Relaxed structures: Cmcm BaZnOS(010) on P63mc ZnS(10-10) [4H polytype]

2 cells of BaZnOS(010) on 1 of ZnS(10-10), with [100] along [1-210]; the film is strained by +1.9% and −3.5% in the plane and +1.5% along its normal. The learned potential PET-MAD placed the film on the substrate, for up to three pairs of terminations. DFT then relaxed up to 6 Å on each side of the interface, with the rest of the substrate held and the rest of the film rigid, and the same atoms of each slab alone.

The interface (12 Ba, 12 O, 36 S and 36 Zn atoms), relaxed in r2SCAN+rVV10:
96
Lattice="3.7959 0 0 0 12.425 0 0 0 53.76" pbc="T T F"
S 3.791 0.62 7.425
Zn 3.795 2.664 8.105
Zn 1.893 12.233 8.486
S 1.896 9.954 8.557
S 1.896 3.836 8.651
Zn 1.893 6.008 9.23
Zn 3.795 9.543 9.7
S 3.792 7.029 9.808
S 1.897 0.694 10.803
Zn 1.897 2.979 10.935
S 3.795 3.869 11.946
Zn 0 6.196 12.018
S 3.795 10.081 11.979
Zn 3.795 12.41 11.954
S 1.898 6.989 13.059
Zn 1.898 9.319 13.059
S 0 0.776 14.155
Zn 0 3.107 14.155
S 1.898 3.886 15.251
Zn 1.898 6.209 15.251
S 1.898 10.098 15.251
Zn 1.898 12.422 15.251
S 0 6.989 16.347
Zn 0 9.319 16.347
S 1.898 0.776 17.442
Zn 1.898 3.107 17.442
S 0 3.886 18.538
Zn 0 6.209 18.538
S 0 10.098 18.538
Zn 0 12.422 18.538
S 1.898 6.989 19.634
Zn 1.898 9.319 19.634
S 0 0.776 20.73
Zn 0 3.107 20.73
S 1.899 3.867 21.802
Zn 1.893 6.187 21.831
S 1.909 10.088 21.834
Zn 1.899 12.418 21.786
Zn 0.012 9.207 22.872
S 3.79 6.923 22.958
S 1.909 0.836 24.009
Zn 1.911 3.333 24.084
Zn 0.01 12.201 24.554
S 0.038 10.035 25.087
S 0.013 3.792 25.216
Zn 3.774 6.065 25.203
Zn 1.939 9.179 26.132
S 1.875 6.928 26.277
S 2.04 10.169 28.279
S 2.052 3.612 28.355
Ba 2.07 6.72 29.371
Ba 2.051 0.705 29.545
Zn 0.156 3.693 29.54
Zn 0.147 9.943 29.533
O 0.157 8.356 30.722
O 0.165 5.293 30.801
O 0.147 11.485 30.835
O 0.155 2.109 30.881
Zn 0.161 6.839 32.034
Zn 0.154 0.577 32.139
Ba 2.056 3.729 32.204
Ba 2.052 9.913 32.209
S 2.059 6.848 33.311
S 2.052 0.581 33.378
S 0.157 3.715 34.803
S 0.157 9.927 34.803
Ba 0.157 0.608 35.912
Ba 0.157 6.82 35.912
Zn 2.055 3.714 36.074
Zn 2.055 9.927 36.074
O 2.054 2.16 37.327
O 2.056 5.264 37.336
O 2.054 8.372 37.327
O 2.056 11.476 37.336
Zn 2.055 0.608 38.587
Zn 2.055 6.82 38.587
Ba 0.157 3.713 38.749
Ba 0.157 9.926 38.749
S 0.157 0.608 39.857
S 0.157 6.821 39.857
S 2.055 3.715 41.321
S 2.055 9.927 41.321
Ba 2.058 0.612 42.458
Ba 2.058 6.825 42.458
Zn 0.157 3.717 42.568
Zn 0.157 9.929 42.568
O 0.152 2.2 43.851
O 0.155 5.229 43.859
O 0.152 8.412 43.851
O 0.155 11.442 43.859
Zn 0.155 0.608 45.138
Zn 0.155 6.82 45.138
Ba 2.056 3.711 45.185
Ba 2.056 9.924 45.185
S 2.054 0.609 46.36
S 2.054 6.822 46.36

The strained slab of Cmcm BaZnOS(010) alone (12 Ba, 12 O, 12 S and 12 Zn atoms), relaxed in r2SCAN+rVV10:
48
Lattice="3.7959 0 0 0 12.425 0 0 0 32" pbc="T T F"
S 2.059 3.713 6.987
S 2.062 9.924 6.985
Ba 2.059 0.603 8.158
Zn 0.162 3.71 8.204
Ba 2.06 6.816 8.161
Zn 0.164 9.925 8.203
O 0.162 2.116 9.485
O 0.16 5.303 9.489
O 0.162 8.33 9.484
O 0.162 11.517 9.487
Zn 0.164 0.605 10.778
Zn 0.164 6.819 10.78
Ba 2.066 3.713 10.874
Ba 2.062 9.926 10.871
S 2.062 0.603 12.03
S 2.062 6.818 12.031
S 0.165 3.712 13.459
S 0.165 9.925 13.459
Ba 0.165 0.605 14.567
Ba 0.165 6.818 14.567
Zn 2.063 3.712 14.729
Zn 2.063 9.925 14.729
O 2.061 2.158 15.983
O 2.064 5.262 15.991
O 2.061 8.37 15.983
O 2.064 11.474 15.991
Zn 2.063 0.606 17.242
Zn 2.063 6.818 17.242
Ba 0.165 3.711 17.404
Ba 0.165 9.924 17.404
S 0.165 0.606 18.512
S 0.165 6.819 18.512
S 2.063 3.712 19.977
S 2.063 9.925 19.977
Ba 2.066 0.61 21.113
Ba 2.066 6.823 21.113
Zn 0.165 3.714 21.223
Zn 0.165 9.927 21.223
O 0.159 2.197 22.507
O 0.163 5.227 22.515
O 0.159 8.41 22.507
O 0.163 11.44 22.515
Zn 0.163 0.606 23.794
Ba 2.064 3.709 23.84
Zn 0.163 6.818 23.794
Ba 2.064 9.921 23.84
S 2.062 0.607 25.015
S 2.062 6.819 25.015
